Relaxed crystal structures

CaNb4O8 (Cm), relaxed in r2SCAN:
{"group": "Cm", "cell": {"a": 9.67, "b": 10.314, "c": 9.663, "beta": 95.02}, "sites": [["Ca", "2a", 0, 0, 0], ["Ca", "2a", 0.2537, 0, 0.249], ["Ca", "2a", 0.5295, 0, 0.5254], ["Nb", "2a", 0.0277, 0, 0.5276], ["Nb", "2a", 0.2278, 0, 0.7263], ["Nb", "2a", 0.5312, 0, 0.0255], ["Nb", "2a", 0.7295, 0, 0.2258], ["Nb", "4b", 0.0138, 0.2168, 0.7413], ["Nb", "4b", 0.0177, 0.2813, 0.242], ["Nb", "4b", 0.2423, 0.2818, 0.0094], ["Nb", "4b", 0.2462, 0.2176, 0.5168], ["O", "4b", 0.0832, 0.3605, 0.8953], ["O", "4b", 0.0939, 0.1328, 0.3906], ["O", "4b", 0.1293, 0.1674, 0.1271], ["O", "4b", 0.1318, 0.3238, 0.6287], ["O", "4b", 0.1674, 0.1312, 0.8655], ["O", "4b", 0.1723, 0.3654, 0.3645], ["O", "4b", 0.3665, 0.366, 0.1659], ["O", "4b", 0.3688, 0.1319, 0.669], ["O", "4b", 0.3806, 0.3325, 0.8806], ["O", "4b", 0.385, 0.1562, 0.3796], ["O", "4b", 0.393, 0.1322, 0.0909], ["O", "4b", 0.3986, 0.3598, 0.58]]}

Sr3CuZn2 (Pnma), relaxed in r2SCAN:
{"group": "Pnma", "cell": {"a": 12.637, "b": 4.422, "c": 13.244}, "sites": [["Sr", "4c", 0.0604, 0.25, 0.125], ["Sr", "4c", 0.2087, 0.25, 0.8005], ["Sr", "4c", 0.3847, 0.25, 0.0566], ["Cu", "4c", 0.1242, 0.25, 0.3684], ["Zn", "4c", 0.2916, 0.25, 0.4845], ["Zn", "4c", 0.4616, 0.25, 0.8178]]}

CsHgIn6 (P4/mmm), relaxed in r2SCAN:
{"group": "P4/mmm", "cell": {"a": 5.183, "c": 9.115}, "sites": [["Cs", "1a", 0, 0, 0], ["Hg", "1b", 0, 0, 0.5], ["In", "2h", 0.5, 0.5, 0.1624], ["In", "4i", 0, 0.5, 0.3304]]}

CsHgIn6 (R-3m), relaxed in r2SCAN:
{"group": "R-3m", "cell": {"a": 7.519, "c": 32.57}, "sites": [["Cs", "6c", 0, 0, 0.196], ["Hg", "6c", 0, 0, 0.4576], ["In", "18h", 0.1418, 0.2836, 0.0796], ["In", "18h", 0.2001, 0.4002, 0.9796]]}

In (I4/mmm), relaxed in PBEsol:
{"group": "I4/mmm", "cell": {"a": 3.179, "c": 5.062}, "sites": [["In", "2a", 0, 0, 0]]}

Y2Ni5Zn12 (R-3m), relaxed in r2SCAN:
{"group": "R-3m", "cell": {"a": 8.695, "c": 12.5}, "sites": [["Y", "6c", 0, 0, 0.3305], ["Ni", "6c", 0, 0, 0.1011], ["Ni", "9d", 0.5, 0, 0.5], ["Zn", "18f", 0.2851, 0, 0], ["Zn", "18h", 0.1618, 0.8382, 0.1819]]}

Y2Zn17 (R-3m), relaxed in r2SCAN:
{"group": "R-3m", "cell": {"a": 8.854, "c": 12.968}, "sites": [["Y", "6c", 0, 0, 0.3355], ["Zn", "6c", 0, 0, 0.0992], ["Zn", "9d", 0.5, 0, 0.5], ["Zn", "18f", 0.2955, 0, 0], ["Zn", "18h", 0.1708, 0.8292, 0.1801]]}

Ac3Zn8 (Immm), relaxed in r2SCAN:
{"group": "Immm", "cell": {"a": 4.377, "b": 4.479, "c": 26.267}, "sites": [["Ac", "2a", 0, 0, 0], ["Ac", "4j", 0.5, 0, 0.3479], ["Zn", "4i", 0, 0, 0.25], ["Zn", "4i", 0, 0, 0.4496], ["Zn", "4j", 0.5, 0, 0.0998], ["Zn", "4j", 0.5, 0, 0.1989]]}

Sr3CuZn2 (Pnma), relaxed in r2SCAN:
{"group": "Pnma", "cell": {"a": 8.66, "b": 13.361, "c": 6.322}, "sites": [["Sr", "4c", 0.1799, 0.75, 0.1159], ["Sr", "8d", 0.1801, 0.087, 0.1201], ["Cu", "4c", 0.0227, 0.75, 0.5795], ["Zn", "8d", 0.0252, 0.0852, 0.593]]}
